Relaxed surfaces of Zr3AlMnRuO (F-43m)

Miller indices refer to the conventional cell with roughly a = 12.1 Å. A slab's termination, or an adsorbate's site, needn't be the most stable one. Unless it was free, the lattice is the bulk crystal's, which may come from another functional.

A (111) slab (16 Al, 16 Mn, 16 O, 16 Ru and 48 Zr atoms), relaxed in r2SCAN with the first 48 atoms held:
112
Lattice="8.5519 0 0 0 14.8273 0 0 0 28.9241" pbc="T T F"
Mn 0 0.008 11.816
Mn 4.276 7.421 11.816
Zr 0 3.06 12.271
Zr 1.611 5.899 12.303
Zr 6.941 5.899 12.303
Zr 4.276 10.474 12.271
Zr 2.665 13.313 12.303
Zr 5.887 13.313 12.303
Ru 4.276 0.813 12.485
Ru 2.804 3.331 12.462
Ru 5.747 3.331 12.462
Ru 0 8.227 12.485
Ru 1.471 10.745 12.462
Ru 7.08 10.745 12.462
Zr 1.664 0.99 14.007
Zr 6.888 0.99 14.007
Zr 4.276 5.547 14.026
Zr 2.612 8.403 14.007
Zr 5.94 8.403 14.007
Zr 0 12.961 14.026
Al 4.276 2.515 14.438
Al 0 9.929 14.438
O 0 2.497 14.486
O 2.135 6.212 14.496
O 6.417 6.212 14.496
O 4.276 9.91 14.486
O 2.141 13.626 14.496
O 6.411 13.626 14.496
Zr 1.611 4.041 14.935
Zr 6.941 4.041 14.935
Zr 2.665 11.455 14.935
Zr 5.887 11.455 14.935
Zr 0 6.88 14.967
Zr 4.276 14.294 14.967
Mn 4.276 4.091 16.533
Mn 0 11.505 16.533
Mn 2.887 1.718 16.557
Mn 5.665 1.718 16.557
Mn 1.389 9.131 16.557
Mn 7.163 9.131 16.557
Zr 0 1.927 16.705
Zr 2.612 6.484 16.725
Zr 5.94 6.484 16.725
Zr 4.276 9.341 16.705
Zr 1.664 13.898 16.725
Zr 6.888 13.898 16.725
Ru 0 4.992 17.067
Ru 4.276 12.405 17.067
O 4.276 0.353 7.707
O 2.412 3.586 7.711
O 6.14 3.586 7.711
O 0 7.767 7.707
O 1.864 11 7.711
O 6.688 11 7.711
Zr 2.68 1.581 8.092
Zr 5.872 1.581 8.092
Zr 4.276 4.381 8.104
Zr 1.596 8.995 8.092
Zr 6.956 8.995 8.092
Zr 0 11.795 8.104
Mn 0 1.517 9.53
Mn 4.276 8.931 9.53
Mn 2.909 6.665 9.611
Mn 5.643 6.665 9.611
Mn 1.367 14.079 9.611
Mn 7.185 14.079 9.611
Zr 1.653 4.004 9.69
Zr 6.899 4.004 9.69
Zr 0 6.884 9.691
Zr 2.623 11.418 9.69
Zr 5.929 11.418 9.69
Zr 4.276 14.298 9.691
Ru 4.276 2.514 10.152
Ru 0 9.928 10.152
Al 2.189 1.295 11.008
Al 6.363 1.295 11.008
Al 4.276 4.907 11.031
O 0 4.957 11
Al 2.087 8.708 11.008
Al 6.464 8.708 11.008
Al 0 12.321 11.031
O 4.276 12.371 11
Al 2.081 3.762 17.935
Al 6.471 3.762 17.935
Al 0 7.407 17.942
Al 2.195 11.176 17.935
Al 6.357 11.176 17.935
Al 4.276 14.82 17.942
O 0 0.03 18.024
O 4.276 7.443 18.024
Mn 4.276 2.502 18.971
Mn 0 9.915 18.971
Zr 4.276 5.443 19.125
Zr 0 12.857 19.125
Zr 1.674 0.999 19.193
Zr 6.878 0.999 19.193
Zr 2.602 8.412 19.193
Zr 5.95 8.412 19.193
Ru 0 3.332 19.471
Ru 1.423 5.807 19.456
Ru 7.128 5.807 19.456
Ru 4.276 10.746 19.471
Ru 2.852 13.22 19.456
Ru 5.699 13.22 19.456
Zr 4.276 0.29 20.791
Zr 2.333 3.632 20.805
Zr 6.218 3.632 20.805
Zr 0 7.704 20.791
Zr 1.943 11.046 20.805
Zr 6.609 11.046 20.805
Al 0 4.991 21.528
Al 4.276 12.405 21.528

A (111) slab (16 Al, 16 Mn, 16 O, 16 Ru and 48 Zr atoms), relaxed in r2SCAN with the first 42 atoms held:
112
Lattice="8.5519 0 0 0 14.8273 0 0 0 27.4071" pbc="T T F"
Zr 4.276 0.584 11.98
Zr 2.612 3.441 11.96
Zr 5.94 3.441 11.96
Zr 0 7.998 11.98
Zr 1.664 10.854 11.96
Zr 6.888 10.854 11.96
O 2.135 1.25 12.449
O 6.417 1.25 12.449
O 4.276 4.948 12.44
Al 0 4.966 12.392
O 2.141 8.663 12.449
O 6.411 8.663 12.449
O 0 12.362 12.44
Al 4.276 12.38 12.392
Zr 0 1.917 12.921
Zr 2.665 6.492 12.889
Zr 5.887 6.492 12.889
Zr 4.276 9.331 12.921
Zr 1.611 13.906 12.889
Zr 6.941 13.906 12.889
Mn 1.389 4.169 14.511
Mn 7.163 4.169 14.511
Mn 0 6.542 14.486
Mn 2.887 11.583 14.511
Mn 5.665 11.583 14.511
Mn 4.276 13.956 14.486
Zr 2.612 1.522 14.678
Zr 5.94 1.522 14.678
Zr 4.276 4.378 14.658
Zr 1.664 8.935 14.678
Zr 6.888 8.935 14.678
Zr 0 11.792 14.658
Ru 0 0.029 15.021
Ru 4.276 7.443 15.021
O 4.276 2.478 15.938
Al 2.191 6.207 15.95
Al 6.361 6.207 15.95
O 0 9.892 15.938
Al 2.085 13.621 15.95
Al 6.467 13.621 15.95
Al 0 2.439 15.971
Al 4.276 9.853 15.971
Mn 2.892 1.698 7.506
Mn 5.66 1.698 7.506
Mn 4.276 4.002 7.459
Mn 1.384 9.112 7.506
Mn 7.168 9.112 7.506
Mn 0 11.416 7.459
Zr 0 2.126 7.767
Zr 2.484 6.361 7.778
Zr 6.068 6.361 7.778
Zr 4.276 9.54 7.767
Zr 1.792 13.775 7.778
Zr 6.76 13.775 7.778
Ru 0 4.915 8.198
Ru 4.276 12.328 8.198
O 0 0.007 8.888
O 4.276 7.421 8.888
Al 2.13 3.718 9.03
Al 6.422 3.718 9.03
Al 0 7.392 9.005
Al 2.146 11.132 9.03
Al 6.406 11.132 9.03
Al 4.276 14.806 9.005
Mn 4.276 2.466 9.792
Mn 0 9.88 9.792
Zr 1.602 0.941 10.231
Zr 6.949 0.941 10.231
Zr 4.276 5.522 10.215
Zr 2.673 8.354 10.231
Zr 5.878 8.354 10.231
Zr 0 12.936 10.215
Ru 0 3.303 10.433
Ru 1.444 5.785 10.394
Ru 7.108 5.785 10.394
Ru 4.276 10.716 10.433
Ru 2.832 13.199 10.394
Ru 5.72 13.199 10.394
Mn 0 4.941 16.774
Mn 4.276 12.355 16.774
Zr 4.276 0.525 17.116
Zr 0 7.939 17.116
Zr 2.632 3.431 17.158
Zr 5.92 3.431 17.158
Zr 1.644 10.844 17.158
Zr 6.908 10.844 17.158
Ru 1.44 0.836 17.547
Ru 7.111 0.836 17.547
Ru 2.835 8.25 17.547
Ru 5.716 8.25 17.547
Ru 4.276 5.764 17.561
Ru 0 13.177 17.561
Zr 0 3.085 18.858
Zr 1.628 5.892 18.854
Zr 6.924 5.892 18.854
Zr 4.276 10.499 18.858
Zr 2.648 13.306 18.854
Zr 5.904 13.306 18.854
O 4.276 0.007 19.456
O 2.139 3.715 19.462
O 6.412 3.715 19.462
O 0 7.421 19.456
O 2.136 11.129 19.462
O 6.415 11.129 19.462
Al 0 0.027 19.678
Zr 2.665 1.543 19.66
Zr 5.887 1.543 19.66
Zr 4.276 4.347 19.673
Al 4.276 7.44 19.678
Zr 1.611 8.957 19.66
Zr 6.941 8.957 19.66
Zr 0 11.761 19.673

A (100) slab (8 Al, 8 Mn, 8 O, 8 Ru and 24 Zr atoms, net moment 2.7 μB), relaxed in r2SCAN with the first 21 atoms held:
56
Lattice="8.5519 0 0 0 8.5519 0 0 0 26.5546" pbc="T T F"
Zr 1.664 1.664 11.49
Zr 6.888 1.664 11.49
Zr 1.664 6.888 11.49
Zr 6.888 6.888 11.49
Zr 4.276 0 12.181
Ru 4.276 2.804 12.512
Ru 4.276 5.747 12.512
O 2.141 0 12.998
O 6.411 0 12.998
Al 2.191 4.276 12.986
Al 6.361 4.276 12.986
Mn 0 2.887 13.556
Mn 0 5.665 13.556
Zr 0 0 13.812
Zr 2.665 1.611 14.519
Zr 5.887 1.611 14.519
Zr 2.665 6.941 14.519
Zr 5.887 6.941 14.519
Zr 4.276 4.276 15.225
Mn 1.389 4.276 15.481
Mn 7.163 4.276 15.481
Mn 4.276 1.399 7.482
Mn 4.276 7.153 7.482
Zr 4.276 4.276 7.899
Zr 1.701 2.711 8.535
Zr 6.851 2.711 8.535
Zr 1.701 5.841 8.535
Zr 6.851 5.841 8.535
Zr 0 0 9.312
Mn 2.829 0 9.275
Mn 5.723 0 9.275
Al 4.276 2.141 10.035
O 0 2.157 9.986
O 0 6.395 9.986
Al 4.276 6.411 10.035
Ru 2.807 4.276 10.424
Ru 5.745 4.276 10.424
Zr 0 4.276 10.824
Al 0 2.127 16.03
Al 0 6.425 16.03
O 4.276 2.136 16.072
O 4.276 6.416 16.072
Ru 1.465 0 16.463
Ru 7.087 0 16.463
Zr 4.276 0 16.763
Zr 2.56 2.634 17.614
Zr 5.992 2.634 17.614
Zr 2.56 5.918 17.614
Zr 5.992 5.918 17.614
Zr 0 4.276 18.318
Ru 0 1.398 18.372
Ru 0 7.154 18.372
O 2.06 4.276 18.753
O 6.492 4.276 18.753
Al 2.096 0 18.905
Al 6.456 0 18.905

A (110) slab (16 Al, 16 Mn, 16 O, 16 Ru and 48 Zr atoms, net moment 0.6 μB), relaxed in r2SCAN with the first 56 atoms held:
112
Lattice="8.5519 0 0 0 12.1126 0 0 0 30.7149" pbc="T T F"
Mn 2.887 2.066 11.776
Mn 5.665 2.066 11.776
Zr 0 2.322 11.776
Al 2.085 4.561 11.776
Al 6.467 4.561 11.776
Zr 4.276 6.747 11.776
Ru 1.471 7.078 11.776
Ru 7.08 7.078 11.776
Zr 0 9.791 11.776
O 2.141 10.605 11.776
O 6.411 10.605 11.776
Zr 4.276 11.422 11.776
Mn 4.276 3.99 13.165
Ru 0 5.035 13.247
Zr 1.664 0 13.44
Zr 6.888 0 13.44
Zr 2.665 9.084 13.387
Zr 5.887 9.084 13.387
O 0 1.508 13.917
Al 0 7.551 13.861
O 4.276 7.564 13.911
Al 4.276 1.495 13.967
Zr 1.611 3.028 14.441
Zr 6.941 3.028 14.441
Zr 2.612 6.056 14.388
Zr 5.94 6.056 14.388
Ru 4.276 11.091 14.58
Mn 0 10.047 14.663
Zr 0 0.69 16.052
Ru 2.804 1.022 16.052
Ru 5.747 1.022 16.052
Zr 4.276 3.734 16.052
O 2.135 4.549 16.052
O 6.417 4.549 16.052
Zr 0 5.366 16.052
Mn 1.389 8.122 16.052
Mn 7.163 8.122 16.052
Zr 4.276 8.378 16.052
Al 2.191 10.618 16.052
Al 6.361 10.618 16.052
Mn 0 10.047 17.441
Ru 4.276 11.091 17.523
Zr 1.611 3.028 17.663
Zr 6.941 3.028 17.663
Zr 2.612 6.056 17.715
Zr 5.94 6.056 17.715
Al 4.276 1.495 18.137
O 0 1.508 18.187
Al 0 7.551 18.243
O 4.276 7.564 18.193
Zr 1.664 0 18.664
Zr 6.888 0 18.664
Zr 2.665 9.084 18.717
Zr 5.887 9.084 18.717
Mn 4.276 3.99 18.939
Ru 0 5.035 18.856
Zr 0 0.663 7.534
Mn 1.406 8.106 7.487
Mn 7.146 8.106 7.487
Zr 4.276 3.815 7.618
Zr 0 5.244 7.635
Zr 4.276 8.531 7.608
Al 2.193 10.608 7.588
Al 6.359 10.608 7.588
O 2.125 4.535 7.672
O 6.427 4.535 7.672
Ru 2.685 0.976 7.759
Ru 5.867 0.976 7.759
Mn 0 10.03 8.839
Ru 4.276 11.049 8.911
Zr 1.639 2.992 9.084
Zr 6.913 2.992 9.084
Zr 2.638 6.035 9.146
Zr 5.914 6.035 9.146
Al 4.276 1.492 9.616
O 4.276 7.585 9.637
O 0 1.497 9.655
Al 0 7.53 9.695
Zr 1.653 12.111 10.098
Zr 6.899 12.111 10.098
Zr 2.647 9.07 10.199
Zr 5.905 9.07 10.199
Ru 0 5.037 10.284
Mn 4.276 3.982 10.374
Zr 0 2.352 20.303
Al 2.1 4.546 20.261
Al 6.452 4.546 20.261
Zr 4.276 6.679 20.294
Zr 0 9.78 20.34
O 2.125 10.597 20.331
O 6.427 10.597 20.331
Zr 4.276 11.423 20.341
Mn 2.89 2.051 20.352
Mn 5.662 2.051 20.352
Ru 1.442 7.077 20.368
Ru 7.11 7.077 20.368
Mn 4.276 3.987 21.744
Ru 0 5.018 21.782
Zr 1.61 0.044 21.938
Zr 6.942 0.044 21.938
Zr 2.723 9.095 21.954
Zr 5.829 9.095 21.954
Al 4.276 1.424 22.517
O 0 1.535 22.543
O 4.276 7.541 22.513
Al 0 7.58 22.483
Zr 2.5 6.079 22.71
Zr 6.051 6.079 22.71
Zr 1.64 3.108 22.785
Zr 6.912 3.108 22.785
Ru 4.276 11.013 22.909
Mn 0 10.039 23.204

A (210) slab (16 Al, 16 Mn, 16 O, 16 Ru and 48 Zr atoms, net moment 2.1 μB), relaxed in r2SCAN with the first 38 atoms held:
112
Lattice="12.0942 0 0 6.0471 13.5382 0 0 0 25.8206" pbc="T T F"
Al 16.667 12.876 10.924
Mn 4.006 5.376 11.109
Zr 6.047 10.214 11.242
Ru 7.088 13.105 11.523
Zr 6.792 4.076 11.558
Zr 11.349 4.076 11.558
Ru 13.135 8.585 11.592
Zr 12.094 11.477 11.873
Mn 4.006 2.777 12.007
O 7.561 2.042 12.229
O 4.533 8.809 12.233
Al 10.62 8.815 12.192
Zr 15.118 10.512 12.225
Al 1.474 2.013 12.259
Zr 6.047 7.085 12.31
Ru 11.054 1.395 12.436
Zr 9.071 6.168 12.602
Zr 3.694 0.017 12.91
Zr 8.4 0.017 12.91
Mn 2.041 4.499 12.866
Mn 8.089 9.073 12.954
Zr 15.118 7.403 13.219
Ru 17.101 12.176 13.385
Zr 12.094 6.486 13.511
Zr 9.071 3.059 13.596
Al 4.573 4.756 13.629
O 10.58 4.762 13.587
O 13.608 11.529 13.591
Al 7.521 11.559 13.561
Mn 10.053 10.795 13.814
Zr 6.047 2.094 13.947
Ru 7.088 4.986 14.228
Ru 1.041 0.466 14.298
Zr 5.302 9.495 14.263
Zr 12.84 9.495 14.263
Zr 12.094 3.358 14.578
Mn 10.053 8.195 14.712
Al 10.62 0.696 14.897
Mn 14.201 11.758 7.645
Zr 9.442 2.836 7.692
Zr 9.244 10.132 7.998
Al 7.515 0.73 8.177
O 4.701 7.326 8.227
Al 10.444 7.386 8.199
Ru 5.12 1.277 8.279
Zr 5.975 9.055 8.342
Zr 2.973 5.946 8.374
Mn 16.059 13.496 8.388
O 1.388 0.612 8.463
Zr 12.1 5.075 8.656
Zr 11.388 12.287 8.835
Ru 7.212 3.209 8.872
Ru 13.04 7.504 8.884
Zr 6.821 12.252 8.923
Zr 6.048 6.039 9.263
Mn 16.169 10.902 9.275
Al 4.623 3.471 9.438
Zr 12.071 1.682 9.547
O 10.578 3.425 9.491
O 7.568 10.148 9.497
Zr 9.099 5.101 9.626
Ru 10.938 9.487 9.646
Al 13.523 10.051 9.556
Zr 3.02 0.81 9.743
Mn 2.071 3.706 10.229
Zr 3.689 8.168 10.186
Mn 14.14 12.586 10.178
Zr 8.382 8.153 10.25
Zr 9.083 1.933 10.558
Ru 11.047 6.77 10.643
Zr 6.019 1.056 10.792
O 7.561 6.121 10.888
Al 13.602 6.165 10.931
Zr 9.055 11.21 10.921
O 10.574 12.86 10.886
O 4.532 0.728 14.926
Zr 3.016 2.403 14.893
Al 7.543 7.442 14.897
O 13.63 7.468 14.947
Zr 12.078 12.5 15.019
Ru 5.003 6.83 15.157
Zr 15.102 11.576 15.406
Zr 9.723 5.415 15.645
Zr 14.454 5.456 15.586
Mn 8.119 9.91 15.631
Mn 8.06 0.976 15.673
Zr 9.078 12.821 15.889
Zr 6.029 11.853 16.134
Ru 4.886 4.13 16.193
O 13.615 3.412 16.328
Al 7.455 3.524 16.273
Zr 15.153 8.583 16.266
O 4.595 10.145 16.295
Al 10.595 10.081 16.367
Mn 10.112 2.689 16.545
Zr 12.082 7.53 16.537
Ru 13.068 10.377 16.746
Zr 0.814 1.255 16.899
Ru 7.012 6.115 16.935
Zr 5.29 1.269 17.016
Zr 6.117 8.636 17.186
Mn 10.045 0.209 17.445
Zr 12.014 4.485 17.476
Zr 9.028 7.619 17.529
Ru 11.045 12.228 17.543
O 7.458 12.785 17.486
O 10.76 6.237 17.6
Al 4.443 6.27 17.612
Al 13.535 12.763 17.673
Zr 3.195 3.473 17.82
Zr 8.426 11.016 18.118
Mn 8.093 1.775 18.155
